Relaxed crystal structures

Cr2B (I4/mcm), relaxed in revTPSS:
{"group": "I4/mcm", "cell": {"a": 5.096, "c": 4.241}, "sites": [["Cr", "8h", 0.1658, 0.6658, 0], ["B", "4a", 0, 0, 0.25]]}
